Relaxed crystal structures

TaRu (Pm-3m), relaxed in PBEsol:
{"group": "Pm-3m", "cell": {"a": 3.14}, "sites": [["Ta", "1a", 0, 0, 0], ["Ru", "1b", 0.5, 0.5, 0.5]]}

TaRu (P4/mmm), relaxed in PBEsol:
{"group": "P4/mmm", "cell": {"a": 3.025, "c": 3.385}, "sites": [["Ta", "1a", 0, 0, 0], ["Ru", "1d", 0.5, 0.5, 0.5]]}

Ta2Ru (P42/mnm), relaxed in PBEsol:
{"group": "P4_2/mnm", "cell": {"a": 9.819, "c": 5.054}, "sites": [["Ru", "2a", 0, 0, 0], ["Ta", "4f", 0.3966, 0.3966, 0], ["Ta", "8i", 0.464, 0.1296, 0], ["Ru", "8i", 0.7416, 0.0679, 0], ["Ta", "8j", 0.1805, 0.1805, 0.2505]]}
